Relaxed surfaces of ThNi4In (F-43m)

Miller indices refer to the conventional cell with roughly a = 7.1 Å. A slab's termination, or an adsorbate's site, needn't be the most stable one. Unless it was free, the lattice is the bulk crystal's, which may come from another functional.

A (100) slab with O added as an adsorbate (In4Ni16OTh4), relaxed in RPBE with the first 13 atoms held:
25
Lattice="7.2555 0 0 0 7.2555 0 0 0 22.8755" pbc="T T F"
Th 0 0 7.076
Ni 4.685 0.646 7.682
Ni 6.609 2.571 7.682
Ni 0.646 4.685 7.682
Ni 2.571 6.609 7.682
In 2.264 2.264 7.778
In 4.992 4.992 7.778
Ni 4.556 2.7 9.108
Ni 2.7 4.556 9.108
Ni 6.363 0.893 9.564
Ni 0.893 6.363 9.564
Th 3.628 0 10.188
Th 0 3.628 10.188
Ni 2.75 2.75 10.86
Ni 4.506 4.506 10.86
Ni 0.901 0.901 11.264
Ni 6.355 6.355 11.263
In 5.798 1.458 12.507
In 1.458 5.798 12.507
Ni 2.937 1.016 12.631
Ni 1.016 2.937 12.631
Ni 6.241 4.319 12.631
Ni 4.32 6.242 12.63
Th 3.628 3.629 13.977
O 3.636 3.642 15.853
